Relaxed crystal structures

TlAsSe3 (P21), relaxed in r2SCAN+rVV10:
{"group": "P2_1", "cell": {"a": 4.89, "b": 8.085, "c": 7.46, "beta": 100.5}, "sites": [["Tl", "2a", 0.0249, 0, 0.1527], ["As", "2a", 0.2777, 0.0208, 0.7531], ["Se", "2a", 0.0911, 0.6699, 0.4567], ["Se", "2a", 0.4218, 0.4588, 0.4722], ["Se", "2a", 0.498, 0.7264, 0.0631]]}
